Relaxed structures from a DFT study of the aqueous equilibrium [ZrF3(OH)(H2O)4] ⇌ [ZrF3(OH)2(H2O)]⁻ + 2 H2O + H⁺

They can include metastable forms and fragments. Learned potentials proposed many of the starting structures.

A dissolved species with 12 outer waters (3 F, 28 H, 15 O and 1 Zr atoms, charge -1, singlet), relaxed in B3LYP-D4 in a continuum of water:
47
pbc="F F F"
Zr 0.381 0.975 -0.057
F -0.871 2.569 0.179
F -1.126 -0.122 -0.907
F 1.653 1.963 1.186
O -0.579 0.14 1.84
O 1.072 1.618 -1.852
O 1.685 -0.647 0.007
H -0.045 0.183 2.684
H -0.869 -0.812 1.783
H 1.506 0.946 -2.412
H 2.387 -0.666 0.679
O 0.876 -0.043 4.081
H 0.593 -0.978 4.219
H 1.766 -0.083 3.667
O -2.97 -3.463 -2.317
H -2.054 -3.125 -2.472
H -2.855 -4.394 -2.073
O 1.341 4.138 -2.741
H 1.253 3.184 -2.467
H 0.947 4.185 -3.625
O -3.237 -1.743 -0.124
H -2.591 -1.069 -0.416
H -3.24 -2.397 -0.861
O -0.387 5.068 -0.782
H 0.229 4.827 -1.514
H -0.605 4.203 -0.372
O -0.462 -2.289 -2.505
H -0.75 -1.45 -2.09
H -0.032 -2.753 -1.749
O 3.169 0.142 2.497
H 2.784 0.94 2.072
H 4.053 0.404 2.796
O 2.191 -0.965 -2.714
H 1.354 -1.427 -2.911
H 2.175 -0.909 -1.73
O 0.676 -3.104 -0.116
H 1.128 -2.213 -0.047
H 1.364 -3.77 0.028
O -0.284 -2.554 4.269
H 0.292 -3.332 4.314
H -0.705 -2.599 3.381
O -2.674 6.18 -1.803
H -1.842 5.79 -1.432
H -2.702 7.08 -1.449
O -1.298 -2.475 1.679
H -0.602 -2.812 1.065
H -2.096 -2.344 1.111

A dissolved species with 12 outer waters (3 F, 30 H, 16 O and 1 Zr atoms, charge -1, singlet), relaxed in B3LYP-D4 in a continuum of water:
50
pbc="F F F"
Zr 0.583 -0.607 0.32
F 0.878 -2.576 0.922
F -0.375 -0.472 2.122
F 1.339 -0.858 -1.568
O -1.346 0.745 -0.189
O 2.511 -0.586 1.142
O 1.175 1.436 0.217
O -0.988 -1.887 -0.813
H -2.221 0.367 0.095
H -1.299 1.639 0.221
H 2.804 -1.455 1.456
H 2.073 1.6 0.538
H -1.278 -1.607 -1.719
H -1.776 -2.256 -0.332
O 3.282 0.465 -2.78
H 3.644 0.011 -3.555
H 2.574 -0.125 -2.426
O -1.189 1.52 -2.864
H -1.356 1.283 -1.925
H -0.266 1.871 -2.83
O 4.538 0.519 -0.244
H 4.203 0.536 -1.166
H 3.792 0.113 0.28
O -3.998 1.192 3.055
H -4.483 2.026 2.963
H -3.047 1.456 3.187
O 6.626 -1.241 -0.107
H 5.855 -0.62 -0.17
H 6.277 -2.095 -0.402
O -0.641 3.138 1.006
H -0.641 3.98 0.528
H 0.182 2.639 0.722
O 1.349 2.491 -2.304
H 2.056 1.933 -2.683
H 1.267 2.144 -1.377
O -1.354 1.742 3.306
H -0.984 0.906 2.942
H -1.149 2.396 2.604
O -1.054 -3.644 2.444
H -0.958 -4.608 2.422
H -0.304 -3.299 1.904
O -3.028 -2.836 0.662
H -2.433 -3.108 1.4
H -3.348 -1.931 0.873
O -1.539 -1.138 -3.368
H -2.458 -1.243 -3.657
H -1.395 -0.158 -3.318
O -3.724 -0.162 0.736
H -4.48 0.018 0.156
H -3.897 0.349 1.573

A dissolved species with 12 outer waters (3 F, 30 H, 16 O and 1 Zr atoms, charge -1, singlet), relaxed in B3LYP-D4 in a continuum of water:
50
pbc="F F F"
Zr 1.307 0.039 0.728
F 1.078 -1.944 1.33
F 0.62 0.503 2.591
F 1.549 -0.518 -1.222
O -0.11 1.857 0.164
O 3.221 -0.534 1.345
O 2.434 1.774 0.419
O -0.895 -0.683 0.097
H -0.995 1.89 0.612
H 0.336 2.693 0.365
H 3.269 -1.448 1.662
H 3.384 1.74 0.621
H -1.358 -0.164 -0.615
H -1.538 -0.723 0.847
O -1.586 -4.813 1.134
H -2.505 -5.121 1.17
H -1.535 -4.263 0.316
O -0.622 2.728 3.545
H -1.388 2.66 2.944
H -0.085 1.952 3.278
O -0.901 -2.783 2.917
H -1.211 -3.552 2.384
H -0.131 -2.452 2.396
O -2.136 0.492 -1.978
H -1.348 0.416 -2.58
H -2.257 1.444 -1.844
O -2.617 -0.839 2.228
H -3.451 -1.269 1.983
H -2.036 -1.569 2.589
O 0.144 0.127 -3.391
H 0.703 -0.089 -2.61
H 0.467 1.011 -3.694
O -0.472 -2.634 -3.763
H -0.755 -2.816 -2.842
H -0.269 -1.678 -3.769
O -1.413 -3.124 -1.084
H -2.35 -3.017 -1.311
H -1.173 -2.273 -0.641
O 2.321 3.369 -1.705
H 2.333 2.763 -0.904
H 2.006 4.222 -1.372
O 1.078 2.628 -4.015
H 1.5 2.909 -3.161
H 0.344 3.246 -4.146
O 5.291 1.08 1.164
H 5.478 1.428 2.049
H 4.585 0.385 1.303
O -2.453 1.872 1.539
H -2.588 0.941 1.827
H -3.275 2.137 1.1

A dissolved species (3 F, 5 H, 3 O and 1 Zr atoms, singlet), relaxed in B3LYP-D4 in a continuum of water:
12
pbc="F F F"
Zr 0.831 -0.078 0.103
F 2.415 -0.93 0.927
F 0.66 -1.488 -1.308
F 0.339 0.878 1.793
O 1.715 1.356 -0.901
O -1.113 0.795 -0.811
O -0.737 -1.497 1.011
H -1.157 1.751 -0.976
H 1.582 2.028 -1.582
H -1.217 -2.143 0.467
H -1.972 0.541 -0.436
H -1.346 -1.213 1.713

A dissolved species (3 F, 7 H, 4 O and 1 Zr atoms, singlet), relaxed in B3LYP-D4 in a continuum of water:
15
pbc="F F F"
Zr 0.974 0.424 -0.052
F 0.924 1.111 -1.939
F 2.087 -1.13 0.563
F 2.776 1.314 -0.083
O -1.294 0.943 -0.591
O 0.594 1.845 1.335
O -0.37 -0.744 1.522
O 0.242 -1.439 -1.292
H -0.284 1.924 1.737
H -1.457 0.962 -1.548
H -0.604 -1.378 -1.764
H -0.647 -1.643 1.282
H -1.162 -0.308 1.876
H -2.015 0.417 -0.209
H 0.236 -2.298 -0.839

A dissolved species (3 F, 9 H, 5 O and 1 Zr atoms, singlet), relaxed in B3LYP-D4 in a continuum of water:
18
pbc="F F F"
Zr 0.07 -0.048 0.082
F 1.832 0.067 1.049
F -0.422 -1.907 0.707
F -0.598 -0.252 -1.81
O -2.362 -0.156 0.288
O -0.559 1.881 0.386
O 1.625 -1.525 -1.095
O -0.53 0.11 2.425
O 1.528 1.306 -1.306
H -2.72 -1.009 -0.006
H -2.812 0.513 -0.251
H -0.064 2.535 -0.127
H 2.093 -2.14 -0.508
H 1.171 -2.086 -1.744
H -0.916 0.983 2.603
H -1.213 -0.531 2.682
H 1.413 1.116 -2.252
H 2.467 1.144 -1.123

A dissolved species (3 F, 3 H, 2 O and 1 Zr atoms, singlet), relaxed in B3LYP-D4 in a continuum of water:
9
pbc="F F F"
Zr -0.278 -0.38 0.626
F 0.121 1.035 1.933
F -1.934 -0.691 -0.391
F -0.774 -1.704 2.003
O -0.199 1.408 -0.82
O 1.381 -1.167 -0.047
H 0.548 2.028 -0.776
H 1.523 -1.802 -0.764
H -0.388 1.274 -1.764

A dissolved species with 12 outer waters (3 F, 29 H, 15 O and 1 Zr atoms, singlet), relaxed in B3LYP-D4 in a continuum of water:
48
pbc="F F F"
Zr 1.653 -0.398 0.135
F 3.318 -0.891 1.129
F 2.049 -1.847 -1.206
F 1.071 0.7 1.759
O 2.302 1.162 -0.89
O -0.338 0.011 -0.859
O 0.301 -1.928 1.115
H -0.421 0.682 -1.59
H 1.808 2.016 -0.971
H -0.09 -2.658 0.552
H -1.16 0.105 -0.3
H -0.419 -1.646 1.747
O -0.625 1.685 -2.951
H -0.289 1.074 -3.654
H -1.559 1.839 -3.159
O -1.641 -1.104 2.773
H -1.189 -0.505 3.432
H -2.14 -1.76 3.283
O -1.434 3.082 3.904
H -1.279 3.044 2.93
H -2.397 3.044 4.006
O -0.178 0.611 4.22
H -0.651 1.477 4.216
H 0.422 0.667 3.449
O -2.446 0.446 0.7
H -2.32 -0.14 1.488
H -3.342 0.282 0.371
O -0.778 2.666 1.23
H -1.502 2.058 0.97
H -0.057 2.046 1.464
O 0.416 -0.233 -4.572
H 0.149 -1.039 -4.071
H 0.183 -0.396 -5.498
O -0.219 -2.198 -2.694
H -0.567 -1.478 -2.132
H 0.705 -2.257 -2.374
O -0.714 -3.854 -0.431
H -0.691 -3.431 -1.317
H -1.652 -4.027 -0.256
O 0.664 3.374 -1.124
H 0.106 3.214 -0.331
H 0.187 2.92 -1.85
O 2.938 0.649 -3.577
H 2.723 0.812 -2.631
H 2.1 0.327 -3.966
O 2.415 -3.013 2.801
H 3.01 -2.358 2.393
H 1.576 -2.833 2.336

A dissolved species with 12 outer waters (3 F, 29 H, 15 O and 1 Zr atoms, singlet), relaxed in B3LYP-D4 in a continuum of water:
48
pbc="F F F"
Zr 1.851 0.508 -0.72
F 3.79 0.072 -0.747
F 1.625 -0.699 -2.332
F 2.075 1.198 1.172
O 1.931 2.298 -1.605
O -0.334 0.948 -0.776
O 0.976 -1.23 0.412
H -0.627 1.88 -0.985
H 1.18 2.926 -1.602
H 0.396 -1.857 -0.117
H -1.102 0.378 -0.518
H 0.388 -0.951 1.174
O 4.274 3.374 -2.517
H 3.422 2.982 -2.205
H 4.364 3.068 -3.431
O -2.269 -0.788 -0.041
H -1.868 -1.622 -0.392
H -3.173 -0.745 -0.387
O -0.818 -0.558 2.288
H -0.867 -1.302 2.929
H -1.555 -0.674 1.651
O -1.031 4.186 1.399
H -1.968 4.269 1.632
H -0.71 3.389 1.896
O -0.606 3.521 -1.22
H -1.268 3.93 -1.824
H -0.801 3.85 -0.307
O -0.715 -2.848 -0.855
H -0.581 -3.736 -0.439
H -0.466 -2.919 -1.808
O -0.122 -5.136 0.507
H 0.422 -4.654 1.18
H -0.855 -5.527 1.005
O 0.027 2.048 2.73
H -0.432 1.18 2.68
H 0.848 1.87 2.223
O 0.122 -2.625 -3.451
H 0.743 -1.924 -3.151
H 0.687 -3.337 -3.789
O -2.412 4.677 -2.979
H -2.46 4.177 -3.81
H -3.323 4.68 -2.646
O 1.378 -3.589 2.219
H 0.724 -3.298 2.893
H 1.487 -2.811 1.642
O -0.616 -2.726 4.01
H -1.367 -3.336 4.088
H -0.363 -2.52 4.924

A dissolved species with 12 outer waters (3 F, 33 H, 17 O and 1 Zr atoms, singlet), relaxed in B3LYP-D4 in a continuum of water:
54
pbc="F F F"
Zr -0.45 0.657 0.622
F 1.019 0.924 1.984
F -1.034 -1.156 1.43
F -0.806 -0.065 -1.284
O -2.85 0.452 0.333
O -1.18 2.57 0.218
O 1.264 -0.971 0.025
O -1.519 1.238 2.64
O 1.216 1.766 -0.492
H -3.105 -0.456 0.11
H -3.159 1.013 -0.42
H -0.477 3.165 -0.081
H 2.054 -1.122 0.602
H 0.878 -1.844 -0.171
H -2.109 2.026 2.566
H -2.074 0.518 3.024
H 1.188 1.825 -1.486
H 2.155 1.539 -0.255
O 2.073 -0.838 3.769
H 1.646 -0.115 3.262
H 1.478 -1.608 3.608
O 2.442 -0.654 -2.604
H 2.039 -1.418 -3.077
H 2.077 -0.714 -1.696
O 3.53 -1.167 1.512
H 3.157 -1.124 2.431
H 4.102 -1.948 1.476
O -1.465 1.221 -3.515
H -1.279 0.63 -2.75
H -1.766 0.639 -4.228
O -2.866 3.559 2.023
H -2.293 3.331 1.242
H -3.775 3.41 1.722
O 1.121 -2.808 -3.788
H 1.655 -3.617 -3.81
H 0.528 -2.912 -3.006
O 3.791 1.229 0.146
H 4.295 1.072 -0.667
H 3.806 0.369 0.625
O 1.308 1.773 -3.19
H 0.383 1.623 -3.477
H 1.712 0.87 -3.134
O -0.41 -2.735 -1.509
H -1.187 -3.285 -1.332
H -0.734 -1.808 -1.508
O -2.851 -1.042 3.447
H -3.778 -1.056 3.166
H -2.347 -1.369 2.675
O -3.22 2.405 -1.579
H -2.456 2.651 -1.002
H -2.788 2.062 -2.389
O 0.352 -2.887 2.993
H 0.848 -3.505 2.436
H -0.139 -2.317 2.362

A dissolved species with 12 outer waters (3 F, 33 H, 17 O and 1 Zr atoms, singlet), relaxed in B3LYP-D4 in a continuum of water:
54
pbc="F F F"
Zr -0.372 0.55 0.469
F 1.423 0.971 1.343
F -0.711 -1.445 0.762
F -1.195 0.48 -1.401
O -2.694 0.332 0.829
O -1.065 2.473 0.999
O 1.243 -0.621 -0.773
O -0.668 0.237 2.764
O 0.739 2.229 -0.947
H -3.148 -0.411 0.35
H -3.206 1.146 0.627
H -0.473 3.157 0.651
H 1.796 -1.232 -0.215
H 0.905 -1.181 -1.53
H -0.824 1.077 3.258
H -1.384 -0.384 3.058
H 0.136 2.445 -1.676
H 1.573 1.938 -1.393
O 5.221 1.295 -0.775
H 4.853 0.928 0.065
H 5.915 0.671 -1.039
O 0.534 -2.042 -2.926
H -0.439 -1.959 -3.013
H 0.923 -1.412 -3.578
O 1.833 -0.124 -4.48
H 2.332 0.326 -3.759
H 2.512 -0.476 -5.075
O 2.864 1.034 -2.174
H 3.759 1.147 -1.771
H 2.433 0.319 -1.647
O 2.872 -2.16 0.748
H 3.426 -1.408 1.065
H 3.464 -2.704 0.207
O -2.513 -3.199 1.517
H -2.209 -4.118 1.558
H -1.741 -2.664 1.21
O -3.925 -1.762 -0.425
H -3.407 -1.827 -1.257
H -3.551 -2.45 0.165
O 3.97 0.267 1.457
H 3.044 0.612 1.468
H 4.332 0.448 2.337
O -2.549 -1.509 3.714
H -3.422 -1.09 3.766
H -2.64 -2.195 3.012
O -2.248 -1.564 -2.687
H -2.721 -1.289 -3.487
H -1.919 -0.73 -2.273
O -3.635 2.92 0.47
H -2.65 2.925 0.624
H -3.747 3.164 -0.461
O -1.284 2.762 3.644
H -1.219 2.813 2.651
H -0.543 3.289 3.977

A dissolved species (3 F, 6 H, 4 O and 1 Zr atoms, charge -1, singlet), relaxed in B3LYP-D4 in a continuum of water:
14
pbc="F F F"
Zr -0.32 -0.368 -0.117
F -0.213 -2.291 -0.793
F -2.221 -0.559 -0.823
F 0.882 1.047 0.803
O 1.876 -1.271 0.289
O -1.548 1.674 0.257
O -0.85 -0.959 1.788
O 0.373 0.404 -1.903
H 1.011 1.12 -2.019
H 2.576 -0.6 0.331
H -0.972 2.452 0.319
H -0.53 -0.597 2.624
H -2.228 1.885 -0.403
H 2.167 -1.937 -0.353

A dissolved species (3 F, 4 H, 3 O and 1 Zr atoms, charge -1, singlet), relaxed in B3LYP-D4 in a continuum of water:
11
pbc="F F F"
Zr 0.51 0.185 0.149
F 0.397 2.007 -0.751
F 0.767 -0.604 -1.708
F 0.119 1.156 1.892
O 2.473 0.039 0.59
O -0.19 -1.574 0.9
O -1.787 0.394 -0.411
H 3.158 -0.313 0.004
H -1.097 -1.889 1.006
H -2.32 -0.406 -0.547
H -2.029 1.005 -1.125

A dissolved species (3 F, 4 H, 3 O and 1 Zr atoms, charge -1, singlet), relaxed in B3LYP-D4 in a continuum of water:
11
pbc="F F F"
Zr 0.139 -0.184 -0.507
F 2.114 0.23 -0.778
F -0.204 1.82 -0.512
F 0.625 -2.112 -0.104
O 0.878 0.2 1.738
O -0.313 -0.479 -2.446
O -1.664 -0.471 0.409
H -1.197 -0.495 -2.839
H 0.21 0.487 2.381
H -2.228 0.216 0.79
H 1.64 0.788 1.868

A dissolved species (3 F, 4 H, 3 O and 1 Zr atoms, charge -1, singlet), relaxed in B3LYP-D4 in a continuum of water:
11
pbc="F F F"
Zr -0.341 0.017 0.439
F -1.926 0.185 -0.806
F 1.447 -0.627 1.144
F -1.139 -1.699 1.205
O 0.324 -1.443 -1.342
O 0.606 1.534 -0.549
O -1.009 1.096 2.007
H 1.548 1.745 -0.586
H 1.264 -1.683 -1.377
H -0.867 2.047 2.109
H 0.092 -1.172 -2.245

A dissolved species (3 F, 4 H, 3 O and 1 Zr atoms, charge -1, singlet), relaxed in B3LYP-D4 in a continuum of water:
11
pbc="F F F"
Zr -0.281 -0.489 0.048
F -1.516 0.743 -0.999
F -1.368 0.007 1.696
F 0.914 -1.554 1.301
O 1.202 -0.314 -1.336
O -1.214 -2.154 -0.602
O 0.787 1.477 0.848
H 1.909 0.339 -1.419
H -1.976 -2.174 -1.198
H 1.26 2.053 0.226
H 0.283 2.065 1.434
